Relaxed structures from a DFT study of Mn on Au's site at the 1/2⟨110⟩ 60° dislocation in Au (Fm-3m)

They can include metastable forms and reference structures, such as a clean host or a free molecule. Learned potentials proposed many of the starting structures, and made any amorphous part.

The defect in the dipole's cell (Au629Mn, net moment 4.4 μB), relaxed in PBEsol with the first 423 atoms held:
630
Lattice="43.9403 0 -0.7218 1.2405 28.2963 0.7132 0 0 8.6613" pbc="T T T"
Au 20.598 1.246 -0.286
Au 22.343 3.484 -0.265
Au 42.462 10.467 -0.264
Au 44.093 12.923 -0.321
Au 29.203 5.614 -0.243
Au 34.266 5.583 -0.192
Au 24.117 5.735 -0.234
Au 30.933 7.942 -0.177
Au 25.957 8.037 -0.189
Au 40.888 8.031 -0.162
Au 37.557 10.347 -0.157
Au 39.202 12.779 -0.186
Au 41.219 1.049 -0.068
Au 39.33 5.637 -0.109
Au 35.922 7.942 -0.146
Au 32.637 10.303 -0.128
Au 27.719 10.375 -0.126
Au 42.842 3.41 -0.025
Au 24.541 12.894 -0.036
Au 21.354 15.452 0.074
Au 19.93 20.302 0.224
Au 3.418 10.666 0.269
Au 1.867 8.208 0.388
Au 1.799 15.387 0.369
Au 20.11 27.293 0.397
Au 0.494 5.775 0.713
Au 44.384 24.811 0.692
Au 2.457 1.239 0.805
Au 4.097 3.591 0.917
Au 7.662 1.351 1.085
Au 18.012 1.334 1.193
Au 12.848 1.4 1.218
Au 19.751 3.582 1.217
Au 31.735 5.588 1.218
Au 26.666 5.664 1.198
Au 21.545 5.822 1.233
Au 5.761 5.899 1.224
Au 43.357 8.107 1.224
Au 40.011 10.398 1.245
Au 41.647 12.837 1.196
Au 43.294 15.285 1.17
Au 9.334 3.659 1.262
Au 14.542 3.7 1.284
Au 36.798 5.597 1.295
Au 16.305 5.97 1.303
Au 33.429 7.931 1.283
Au 28.44 7.978 1.257
Au 38.409 7.977 1.301
Au 23.492 8.119 1.263
Au 18.646 8.322 1.307
Au 30.175 10.324 1.317
Au 35.1 10.313 1.308
Au 25.274 10.454 1.323
Au 43.805 1.14 1.448
Au 40.27 3.332 1.357
Au 41.872 5.698 1.374
Au 11.007 5.981 1.366
Au 9.122 8.33 1.445
Au 13.89 8.419 1.369
Au 20.42 10.669 1.357
Au 15.572 10.831 1.417
Au 22.11 13.006 1.426
Au 10.721 10.801 1.496
Au 12.356 13.234 1.533
Au 17.24 13.196 1.471
Au 18.917 15.545 1.533
Au 4.005 22.616 1.545
Au 2.067 27.171 1.468
Au 5.866 10.718 1.619
Au 7.485 13.149 1.627
Au 9.132 15.587 1.625
Au 14.023 15.634 1.564
Au 20.619 17.889 1.6
Au 10.79 18.008 1.618
Au 15.715 18.008 1.606
Au 7.477 20.34 1.625
Au 12.456 20.394 1.639
Au 9.081 22.722 1.625
Au 5.604 24.982 1.56
Au 7.237 27.334 1.633
Au 4.296 8.295 1.67
Au 4.246 15.476 1.737
Au 5.88 17.917 1.686
Au 2.531 20.204 1.712
Au 17.445 20.357 1.665
Au 14.144 22.739 1.703
Au 19.211 22.674 1.725
Au 10.732 25.063 1.705
Au 0.971 10.565 1.813
Au 2.598 13.026 1.765
Au 0.98 17.745 1.847
Au 20.953 24.951 1.775
Au 15.841 25.058 1.786
Au 12.407 27.382 1.825
Au 17.54 27.356 1.858
Au 43.414 27.073 2.108
Au 1.488 3.501 2.22
Au 3.093 5.848 2.314
Au 5.052 1.319 2.366
Au 20.598 1.246 2.601
Au 10.262 1.38 2.627
Au 22.343 3.484 2.622
Au 6.723 3.623 2.591
Au 29.203 5.614 2.644
Au 42.462 10.467 2.623
Au 44.093 12.923 2.566
Au 44.024 20.101 2.555
Au 15.429 1.388 2.66
Au 11.938 3.695 2.737
Au 17.148 3.66 2.698
Au 34.266 5.583 2.695
Au 24.117 5.735 2.653
Au 18.942 5.908 2.709
Au 30.933 7.942 2.711
Au 35.922 7.942 2.741
Au 25.957 8.037 2.698
Au 40.888 8.031 2.725
Au 21.054 8.219 2.725
Au 37.557 10.347 2.73
Au 39.202 12.779 2.701
Au 41.219 1.049 2.819
Au 39.33 5.637 2.779
Au 8.383 5.939 2.796
Au 13.651 5.997 2.784
Au 11.514 8.386 2.846
Au 16.263 8.397 2.781
Au 32.637 10.303 2.759
Au 27.719 10.375 2.761
Au 22.843 10.556 2.78
Au 17.998 10.77 2.828
Au 42.842 3.41 2.863
Au 13.146 10.839 2.897
Au 24.541 12.894 2.851
Au 19.678 13.114 2.891
Au 14.798 13.238 2.943
Au 1.439 22.538 2.922
Au 3.031 24.902 2.941
Au 6.713 8.3 2.967
Au 8.297 10.752 2.992
Au 9.92 13.196 3.019
Au 21.354 15.452 2.961
Au 11.576 15.624 3.033
Au 16.472 15.608 2.99
Au 18.173 17.963 3.049
Au 6.548 22.679 3.028
Au 4.653 27.264 2.984
Au 5.044 13.1 3.134
Au 6.69 15.538 3.118
Au 8.333 17.971 3.086
Au 13.252 18.023 3.052
Au 4.998 20.283 3.091
Au 19.93 20.302 3.111
Au 9.963 20.378 3.069
Au 14.952 20.387 3.098
Au 11.613 22.74 3.112
Au 8.168 25.039 3.072
Au 3.418 10.666 3.156
Au 3.428 17.845 3.199
Au 16.676 22.719 3.165
Au 18.393 25.019 3.232
Au 13.289 25.069 3.204
Au 9.827 27.364 3.191
Au 1.867 8.208 3.275
Au 1.799 15.387 3.256
Au 20.11 27.293 3.284
Au 14.975 27.384 3.3
Au 0.494 5.775 3.6
Au 44.384 24.811 3.579
Au 2.457 1.239 3.692
Au 4.097 3.591 3.804
Au 7.662 1.351 3.972
Au 18.012 1.334 4.08
Au 12.848 1.4 4.105
Au 19.751 3.582 4.104
Au 9.334 3.659 4.149
Au 31.735 5.588 4.105
Au 26.666 5.664 4.085
Au 21.545 5.822 4.12
Au 5.761 5.899 4.111
Au 28.44 7.978 4.144
Au 43.357 8.107 4.111
Au 40.011 10.398 4.132
Au 41.647 12.837 4.083
Au 43.294 15.285 4.057
Au 40.27 3.332 4.244
Au 14.542 3.7 4.171
Au 36.798 5.597 4.182
Au 16.305 5.97 4.191
Au 33.429 7.931 4.17
Au 38.409 7.977 4.188
Au 23.492 8.119 4.15
Au 18.646 8.322 4.194
Au 30.175 10.324 4.204
Au 35.1 10.313 4.195
Au 25.274 10.454 4.21
Au 20.42 10.669 4.245
Au 43.805 1.14 4.335
Au 41.872 5.698 4.261
Au 11.007 5.981 4.253
Au 9.122 8.33 4.332
Au 13.89 8.419 4.257
Au 15.572 10.831 4.304
Au 22.11 13.006 4.313
Au 10.721 10.801 4.383
Au 12.356 13.234 4.42
Au 17.24 13.196 4.358
Au 18.917 15.545 4.42
Au 4.005 22.616 4.433
Au 5.604 24.982 4.447
Au 2.067 27.171 4.355
Au 5.866 10.718 4.506
Au 7.485 13.149 4.514
Au 9.132 15.587 4.512
Au 14.023 15.634 4.451
Au 20.619 17.889 4.487
Au 10.79 18.008 4.505
Au 15.715 18.008 4.493
Au 7.477 20.34 4.512
Au 12.456 20.394 4.526
Au 9.081 22.722 4.512
Au 7.237 27.334 4.52
Au 4.296 8.295 4.557
Au 4.246 15.476 4.624
Au 5.88 17.917 4.573
Au 2.531 20.204 4.599
Au 17.445 20.357 4.552
Au 14.144 22.739 4.59
Au 19.211 22.674 4.612
Au 10.732 25.063 4.592
Au 0.971 10.565 4.7
Au 2.598 13.026 4.652
Au 0.98 17.745 4.734
Au 20.953 24.951 4.662
Au 15.841 25.058 4.673
Au 12.407 27.382 4.712
Au 17.54 27.356 4.746
Au 43.414 27.073 4.996
Au 1.488 3.501 5.107
Au 3.093 5.848 5.201
Au 5.052 1.319 5.253
Au 44.024 20.101 5.442
Au 20.598 1.246 5.488
Au 10.262 1.38 5.514
Au 15.429 1.388 5.547
Au 22.343 3.484 5.51
Au 6.723 3.623 5.478
Au 29.203 5.614 5.531
Au 24.117 5.735 5.54
Au 42.462 10.467 5.51
Au 44.093 12.923 5.453
Au 11.938 3.695 5.624
Au 17.148 3.66 5.586
Au 34.266 5.583 5.582
Au 18.942 5.908 5.596
Au 30.933 7.942 5.598
Au 35.922 7.942 5.628
Au 25.957 8.037 5.586
Au 40.888 8.031 5.612
Au 21.054 8.219 5.612
Au 32.637 10.303 5.647
Au 37.557 10.347 5.617
Au 27.719 10.375 5.648
Au 39.202 12.779 5.588
Au 41.219 1.049 5.706
Au 39.33 5.637 5.666
Au 8.383 5.94 5.683
Au 13.651 5.997 5.671
Au 11.514 8.386 5.733
Au 16.263 8.397 5.668
Au 22.843 10.556 5.667
Au 17.998 10.77 5.715
Au 24.541 12.894 5.738
Au 42.842 3.41 5.75
Au 13.145 10.839 5.784
Au 19.678 13.114 5.778
Au 14.798 13.238 5.83
Au 21.354 15.452 5.848
Au 1.439 22.538 5.809
Au 3.031 24.902 5.828
Au 6.713 8.3 5.855
Au 8.297 10.752 5.879
Au 9.92 13.196 5.906
Au 11.576 15.624 5.92
Au 16.472 15.608 5.877
Au 13.252 18.023 5.939
Au 18.173 17.963 5.936
Au 6.548 22.679 5.916
Au 4.653 27.264 5.871
Au 3.418 10.666 6.043
Au 5.044 13.1 6.021
Au 6.69 15.538 6.005
Au 8.333 17.971 5.973
Au 4.998 20.283 5.978
Au 19.93 20.302 5.998
Au 9.963 20.378 5.956
Au 14.952 20.387 5.985
Au 11.613 22.74 5.999
Au 8.168 25.039 5.959
Au 1.799 15.387 6.143
Au 3.428 17.845 6.086
Au 16.676 22.719 6.052
Au 18.393 25.019 6.119
Au 13.289 25.069 6.091
Au 9.827 27.364 6.078
Au 1.867 8.208 6.162
Au 20.11 27.293 6.171
Au 14.975 27.384 6.187
Au 0.494 5.775 6.487
Au 44.384 24.811 6.466
Au 2.457 1.239 6.579
Au 4.097 3.591 6.692
Au 7.662 1.351 6.859
Au 43.294 15.285 6.944
Au 18.012 1.334 6.968
Au 12.848 1.4 6.992
Au 19.751 3.582 6.991
Au 9.334 3.659 7.037
Au 31.735 5.588 6.992
Au 26.666 5.664 6.973
Au 21.545 5.822 7.007
Au 5.761 5.899 6.998
Au 28.44 7.978 7.031
Au 23.492 8.119 7.038
Au 43.357 8.107 6.999
Au 40.011 10.398 7.019
Au 41.647 12.837 6.971
Au 40.27 3.332 7.131
Au 14.542 3.7 7.058
Au 36.798 5.597 7.069
Au 41.872 5.698 7.149
Au 11.007 5.981 7.14
Au 16.305 5.97 7.078
Au 33.429 7.931 7.057
Au 38.409 7.977 7.075
Au 18.646 8.322 7.081
Au 13.89 8.419 7.144
Au 30.175 10.324 7.091
Au 35.1 10.313 7.083
Au 25.274 10.454 7.098
Au 20.42 10.669 7.131
Au 43.805 1.14 7.223
Au 9.122 8.33 7.219
Au 15.572 10.831 7.191
Au 22.11 13.006 7.2
Au 17.24 13.196 7.245
Au 2.067 27.171 7.242
Au 10.721 10.801 7.27
Au 12.356 13.234 7.307
Au 18.917 15.545 7.307
Au 14.023 15.634 7.338
Au 4.005 22.616 7.32
Au 5.604 24.982 7.334
Au 4.296 8.295 7.444
Au 5.866 10.718 7.393
Au 7.485 13.149 7.402
Au 9.132 15.587 7.399
Au 20.619 17.889 7.374
Au 10.79 18.008 7.392
Au 15.715 18.008 7.38
Au 7.477 20.34 7.399
Au 12.456 20.394 7.413
Au 17.445 20.357 7.439
Au 9.081 22.722 7.399
Au 7.237 27.334 7.407
Au 2.598 13.026 7.539
Au 4.246 15.476 7.511
Au 5.88 17.917 7.461
Au 2.531 20.204 7.486
Au 14.144 22.739 7.477
Au 19.211 22.674 7.499
Au 20.953 24.951 7.549
Au 10.732 25.063 7.479
Au 0.971 10.565 7.586
Au 0.98 17.745 7.621
Au 15.841 25.058 7.56
Au 12.407 27.382 7.599
Au 17.54 27.356 7.633
Au 43.414 27.073 7.883
Au 1.488 3.502 7.994
Au 5.052 1.319 8.14
Au 3.093 5.848 8.088
Au 44.024 20.101 8.33
Au 10.262 1.38 8.401
Au 15.429 1.388 8.434
Au 6.723 3.623 8.365
Au 11.938 3.695 8.511
Au 17.148 3.66 8.472
Au 18.942 5.908 8.483
Au 21.054 8.219 8.499
Au 8.383 5.939 8.569
Au 13.651 5.997 8.558
Au 11.514 8.386 8.62
Au 16.263 8.397 8.555
Au 22.843 10.556 8.554
Au 17.998 10.77 8.602
Au 6.713 8.3 8.741
Au 13.146 10.839 8.671
Au 19.678 13.114 8.665
Au 14.798 13.238 8.717
Au 1.439 22.538 8.695
Au 3.031 24.902 8.715
Au 8.297 10.752 8.766
Au 9.92 13.196 8.793
Au 11.576 15.624 8.807
Au 16.472 15.608 8.764
Au 13.252 18.023 8.826
Au 18.173 17.963 8.823
Au 9.963 20.378 8.843
Au 6.548 22.679 8.802
Au 8.168 25.039 8.846
Au 4.653 27.264 8.757
Au 5.044 13.1 8.908
Au 6.69 15.538 8.892
Au 8.333 17.971 8.86
Au 4.998 20.283 8.865
Au 14.952 20.387 8.872
Au 11.613 22.74 8.886
Au 16.676 22.719 8.939
Au 3.428 17.845 8.973
Au 18.393 25.019 9.006
Au 13.289 25.069 8.977
Au 9.827 27.364 8.965
Au 14.975 27.384 9.074
Au 30.897 0.945 -0.378
Au 25.764 1.044 -0.358
Au 36.047 0.957 -0.277
Au 27.482 3.315 -0.308
Au 32.586 3.256 -0.283
Au 37.708 3.28 -0.156
Au 40.848 15.215 -0.2
Au 42.472 17.647 -0.218
Au 29.422 12.728 -0.065
Au 34.316 12.701 -0.105
Au 35.973 15.123 -0.089
Au 37.594 17.569 -0.059
Au 31.097 15.098 -0.015
Au 26.217 15.231 0.035
Au 32.744 17.505 0.031
Au 39.176 20.024 -0.027
Au 27.899 17.571 0.097
Au 23.052 17.791 0.144
Au 29.629 19.934 0.143
Au 34.371 19.946 0.086
Mn 32.231 22.327 0.149
Au 37.469 22.378 0.124
Au 24.839 20.127 0.2
Au 26.947 22.43 0.217
Au 33.896 24.598 0.187
Au 28.723 24.671 0.227
Au 21.761 22.607 0.272
Au 39.141 24.692 0.318
Au 23.531 24.86 0.303
Au 30.445 26.939 0.264
Au 35.604 26.936 0.29
Au 25.276 27.094 0.325
Au 40.816 26.996 0.543
Au 42.773 22.468 0.581
Au 33.467 0.941 1.093
Au 28.334 0.976 1.066
Au 23.184 1.141 1.118
Au 30.035 3.274 1.136
Au 35.143 3.259 1.212
Au 24.92 3.388 1.151
Au 38.635 0.982 1.279
Au 36.76 12.733 1.305
Au 38.408 15.169 1.305
Au 40.024 17.601 1.316
Au 41.594 20.023 1.275
Au 31.87 12.696 1.362
Au 26.978 12.795 1.392
Au 33.536 15.097 1.394
Au 35.171 17.521 1.432
Au 28.655 15.142 1.455
Au 23.785 15.341 1.499
Au 30.326 17.508 1.512
Au 32.001 19.962 1.55
Au 36.766 19.99 1.488
Au 25.476 17.677 1.568
Au 27.248 20.02 1.619
Au 34.821 22.34 1.561
Au 29.622 22.359 1.606
Au 31.346 24.612 1.621
Au 22.398 20.226 1.661
Au 40.107 22.418 1.68
Au 24.333 22.522 1.693
Au 36.528 24.656 1.651
Au 26.125 24.757 1.709
Au 33.024 26.926 1.703
Au 27.864 27.001 1.733
Au 38.205 26.966 1.825
Au 22.689 27.2 1.808
Au 41.771 24.725 1.986
Au 30.897 0.946 2.509
Au 25.764 1.045 2.529
Au 36.046 0.957 2.61
Au 27.481 3.318 2.578
Au 32.587 3.256 2.603
Au 37.707 3.279 2.732
Au 40.848 15.216 2.687
Au 42.471 17.647 2.669
Au 29.422 12.728 2.822
Au 34.317 12.699 2.78
Au 35.973 15.124 2.798
Au 37.594 17.568 2.828
Au 31.097 15.096 2.871
Au 26.218 15.23 2.922
Au 32.746 17.494 2.918
Au 39.176 20.023 2.859
Au 27.898 17.57 2.985
Au 23.052 17.79 3.031
Au 29.63 19.935 3.034
Au 34.377 19.928 2.975
Au 32.231 22.344 3.002
Au 37.485 22.38 3.01
Au 24.838 20.127 3.088
Au 26.937 22.433 3.102
Au 33.94 24.637 3.081
Au 28.732 24.671 3.11
Au 21.758 22.607 3.158
Au 39.147 24.695 3.204
Au 23.531 24.86 3.19
Au 30.444 26.945 3.153
Au 35.612 26.942 3.177
Au 25.276 27.095 3.212
Au 40.818 26.998 3.43
Au 42.776 22.468 3.467
Au 33.467 0.942 3.981
Au 28.331 0.983 3.954
Au 23.184 1.142 4.005
Au 30.035 3.272 4.024
Au 24.92 3.389 4.038
Au 35.144 3.259 4.1
Au 38.636 0.983 4.167
Au 31.87 12.695 4.249
Au 36.76 12.731 4.191
Au 38.408 15.169 4.192
Au 40.024 17.602 4.204
Au 41.594 20.023 4.161
Au 26.978 12.796 4.279
Au 28.655 15.142 4.342
Au 33.538 15.086 4.282
Au 35.171 17.517 4.322
Au 23.785 15.341 4.386
Au 30.325 17.504 4.397
Au 32.004 19.927 4.448
Au 36.769 19.99 4.376
Au 25.476 17.677 4.455
Au 27.247 20.023 4.505
Au 22.397 20.226 4.548
Au 34.865 22.339 4.452
Au 29.566 22.362 4.504
Au 31.328 24.629 4.527
Au 36.542 24.66 4.542
Au 40.112 22.419 4.568
Au 24.326 22.523 4.58
Au 26.126 24.758 4.596
Au 33.021 26.931 4.591
Au 27.864 27.002 4.62
Au 38.21 26.969 4.713
Au 22.689 27.2 4.695
Au 41.772 24.726 4.873
Au 30.898 0.943 5.397
Au 25.763 1.045 5.417
Au 36.047 0.957 5.498
Au 27.481 3.318 5.468
Au 32.586 3.256 5.491
Au 37.707 3.28 5.619
Au 40.848 15.216 5.574
Au 42.471 17.648 5.556
Au 29.422 12.727 5.709
Au 34.317 12.697 5.67
Au 35.973 15.123 5.685
Au 37.594 17.569 5.715
Au 39.177 20.024 5.747
Au 31.096 15.095 5.759
Au 26.218 15.23 5.809
Au 32.747 17.492 5.804
Au 27.898 17.57 5.872
Au 23.052 17.79 5.918
Au 29.631 19.935 5.917
Au 34.377 19.932 5.859
Au 37.482 22.38 5.901
Au 24.838 20.128 5.974
Au 32.214 22.345 5.951
Au 26.935 22.434 5.992
Au 21.758 22.607 6.047
Au 33.938 24.638 5.952
Au 28.733 24.672 6.003
Au 30.446 26.941 6.04
Au 39.144 24.695 6.092
Au 23.531 24.86 6.078
Au 35.612 26.943 6.066
Au 25.276 27.095 6.1
Au 40.817 26.998 6.318
Au 42.773 22.469 6.355
Au 28.334 0.975 6.84
Au 33.466 0.941 6.869
Au 23.184 1.141 6.892
Au 30.034 3.273 6.911
Au 24.92 3.388 6.925
Au 35.143 3.258 6.987
Au 41.594 20.024 7.05
Au 38.635 0.982 7.054
Au 31.87 12.695 7.136
Au 36.761 12.733 7.078
Au 38.408 15.17 7.079
Au 40.024 17.602 7.091
Au 26.978 12.795 7.166
Au 28.654 15.141 7.229
Au 33.536 15.095 7.169
Au 35.171 17.52 7.21
Au 23.785 15.341 7.273
Au 30.325 17.507 7.283
Au 25.476 17.677 7.342
Au 32.003 19.956 7.347
Au 36.766 19.991 7.264
Au 34.813 22.345 7.343
Au 27.246 20.021 7.391
Au 22.398 20.225 7.435
Au 29.614 22.362 7.4
Au 31.351 24.602 7.438
Au 36.526 24.657 7.432
Au 40.104 22.419 7.455
Au 24.333 22.522 7.467
Au 26.125 24.757 7.483
Au 33.024 26.923 7.482
Au 27.864 27 7.506
Au 38.205 26.966 7.601
Au 22.689 27.2 7.582
Au 41.77 24.725 7.761
